Relaxed crystal structures

Pt2AsP3 (P21), relaxed in r2SCAN:
{"group": "P2_1", "cell": {"a": 5.796, "b": 5.794, "c": 5.799, "beta": 90.68}, "sites": [["Pt", "2a", 0.0086, 0.005, 0.7486], ["Pt", "2a", 0.5001, 0.4962, 0.7395], ["As", "2a", 0.3856, 0.389, 0.1362], ["P", "2a", 0.6133, 0.6154, 0.3655], ["P", "2a", 0.8904, 0.1128, 0.3609], ["P", "2a", 0.1093, 0.8927, 0.1429]]}

B2AsP (Pmc21), relaxed in r2SCAN:
{"group": "Pmc2_1", "cell": {"a": 3.276, "b": 5.679, "c": 5.433}, "sites": [["P", "2a", 0, 0.3369, 0], ["As", "2b", 0.5, 0.8304, 0.0003], ["B", "2a", 0, 0.3436, 0.3653], ["B", "2b", 0.5, 0.823, 0.3832]]}

B2AsP (Pca21), relaxed in r2SCAN:
{"group": "Pca2_1", "cell": {"a": 5.685, "b": 6.57, "c": 10.808}, "sites": [["P", "4a", 0.914, 0.125, 0], ["As", "4a", 0.9173, 0.625, 0.0003], ["As", "4a", 0.25, 0.1256, 0.2514], ["P", "4a", 0.2501, 0.6246, 0.251], ["B", "4a", 0.909, 0.1342, 0.1841], ["B", "4a", 0.924, 0.6155, 0.1932], ["B", "4a", 0.2441, 0.634, 0.4324], ["B", "4a", 0.2578, 0.116, 0.4422]]}

B4As3P (Pmc21), relaxed in r2SCAN:
{"group": "Pmc2_1", "cell": {"a": 6.658, "b": 5.766, "c": 10.954}, "sites": [["P", "2a", 0, 0.6664, 0], ["As", "2b", 0.5, 0.6699, 0.0003], ["As", "4c", 0.25, 0.1647, 0.0001], ["P", "2b", 0.5, 0.0001, 0.2509], ["As", "2a", 0, 0, 0.2512], ["As", "4c", 0.2505, 0.5002, 0.2511], ["B", "2a", 0, 0.6645, 0.1825], ["B", "2b", 0.5, 0.6795, 0.1917], ["B", "4c", 0.2595, 0.1615, 0.1901], ["B", "2b", 0.5, -0.0023, 0.43], ["B", "2a", 0, 0.0115, 0.4399], ["B", "4c", 0.2409, 0.496, 0.4396]]}
